Relaxed surfaces of MgRh2O4 (Fd-3m)

Miller indices refer to the conventional cell with roughly a = 8.5 Å. A slab's termination, or an adsorbate's site, needn't be the most stable one. Unless it was free, the lattice is the bulk crystal's, which may come from another functional.

A (100) slab (6 Mg, 24 O and 12 Rh atoms), relaxed in r2SCAN with the first 14 atoms held:
42
Lattice="6.0441 0 0 0 6.0441 0 0 0 26.1787" pbc="T T F"
Mg 1.511 3.022 11.444
O 4.533 1.39 12.427
O 4.533 4.654 12.427
Rh 0 0 12.512
Rh 3.022 0 12.512
O 1.511 1.39 12.598
O 1.511 4.654 12.598
Mg 4.533 3.022 13.581
O 0.121 0 14.564
O 2.901 0 14.564
Rh 1.511 1.511 14.649
Rh 1.511 4.533 14.649
O 0.121 3.022 14.735
O 2.901 3.022 14.735
Mg 5.558 0 8.122
O 1.284 1.549 8.167
Rh 2.835 3.022 8.172
Rh 5.941 3.022 8.232
O 1.284 4.495 8.167
O 4.424 1.611 8.317
O 4.424 4.433 8.317
Mg 1.781 0 9.281
O 5.888 3.022 10.231
O 5.95 0 10.3
Rh 4.52 1.53 10.378
O 3.151 3.022 10.36
Rh 4.52 4.514 10.378
O 3.212 0 10.508
Mg 4.525 0 15.754
O 1.512 1.639 16.689
O 1.512 4.405 16.689
Rh 0.006 3.022 16.816
Rh 3.018 3.022 16.816
O 4.535 1.641 16.894
O 4.535 4.403 16.894
Mg 1.512 0 17.925
O 3.263 3.022 18.797
O 5.807 3.022 18.797
O 3.191 0 18.876
O 5.878 0 18.877
Rh 4.535 1.461 18.871
Rh 4.535 4.583 18.871
